Relaxed surfaces of BiTe3La2 (P-4m2)

Miller indices refer to the conventional cell with roughly a = 4.5 Å, c = 9.5 Å. A slab's termination, or an adsorbate's site, needn't be the most stable one. Unless it was free, the lattice is the bulk crystal's, which may come from another functional.

A (001) slab (2 Bi, 4 La and 6 Te atoms), relaxed in r2SCAN+rVV10:
12
Lattice="4.5073 0 0 0 4.5073 0 0 0 32.1282" pbc="T T F"
Te 0 2.254 7.742
La 2.254 0 8.691
Bi 0 0 11.322
Te 2.254 2.254 11.319
La 0 2.254 13.98
Te 2.254 0 14.822
Te 0 2.254 17.306
La 2.254 0 18.148
Bi 0 0 20.806
Te 2.254 2.254 20.809
La 0 2.254 23.437
Te 2.254 0 24.386

A (111) slab (5 Bi, 10 La and 15 Te atoms), relaxed in r2SCAN+rVV10:
30
Lattice="6.3742 0 0 3.1871 10.0087 0 0 0 29.0509" pbc="T T F"
Te 4.806 2.807 8.002
La 1.609 2.079 8.142
Bi 6.215 9.018 8.131
Te 3.304 9.023 8.501
Te 8.006 5.204 8.891
La 4.831 5.927 9.174
La 4.749 0.966 10.787
Te 1.579 1.792 11.223
Bi 3.198 7.999 11.46
Te 6.35 7.988 11.475
Te 4.781 4.144 11.881
La 1.595 4.957 12.147
La 4.777 9.979 13.904
Te 4.774 0.776 14.11
Te 3.163 6.964 14.525
Bi 6.361 6.964 14.525
Te 1.587 3.143 14.941
La 4.777 3.949 15.147
La 7.97 8.972 16.904
Te 4.781 9.785 17.17
Bi 3.198 5.929 17.591
Te 6.35 5.94 17.575
Te 4.766 2.127 17.828
La 1.562 2.953 18.264
La 4.831 8.001 19.877
Te 8.006 8.725 20.159
Te 3.304 4.905 20.55
La 4.796 1.841 20.909
Bi 6.215 4.91 20.919
Te 1.619 1.112 21.049

A (110) slab (10 Bi, 20 La and 30 Te atoms), relaxed in r2SCAN+rVV10:
60
Lattice="6.3742 0 0 0 18.9755 0 0 0 31.5756" pbc="T T F"
Bi 3.187 0 7.828
Te 0 0 7.991
Te 4.781 6.013 9.312
Te 1.593 12.963 9.312
Te 1.602 3.488 9.436
Te 4.772 15.487 9.436
La 4.788 2.693 9.485
La 1.586 16.283 9.485
La 1.597 6.668 9.661
La 4.777 12.308 9.661
Bi 0 9.488 10.62
Te 3.187 9.488 10.832
Te 3.187 0 10.93
Bi 0 0 11.021
La 1.606 2.673 12.596
Te 4.794 3.525 12.602
La 4.819 6.891 12.553
La 1.555 12.084 12.553
Te 1.58 15.45 12.602
La 4.768 16.303 12.596
Te 1.619 5.988 12.685
Te 4.755 12.987 12.685
Bi 3.187 9.488 14.135
Bi 3.187 0 14.17
Te 0 9.488 14.181
Te 0 0 14.265
La 4.781 2.65 15.758
Te 1.598 3.497 15.811
Te 4.785 5.991 15.764
La 1.594 6.838 15.818
La 4.78 12.137 15.818
Te 1.589 12.985 15.764
Te 4.776 15.478 15.811
La 1.593 16.326 15.758
Te 3.187 9.488 17.31
Bi 0 0 17.441
Te 3.187 0 17.395
Bi 0 9.488 17.405
Te 4.806 3.499 18.891
Te 1.568 15.476 18.891
La 1.632 2.597 19.023
Te 1.607 5.963 18.973
La 4.793 6.815 18.979
La 1.581 12.161 18.979
Te 4.767 13.013 18.973
La 4.742 16.379 19.023
Te 0 9.488 20.645
Bi 3.187 9.488 20.554
Te 0 0 20.744
Bi 3.187 0 20.955
La 4.784 2.82 21.915
La 1.59 16.156 21.915
Te 4.789 6 22.14
La 1.601 6.795 22.09
La 4.773 12.18 22.09
Te 1.585 12.976 22.14
Te 1.594 3.475 22.263
Te 4.78 15.5 22.263
Te 3.187 9.488 23.584
Bi 0 9.488 23.748
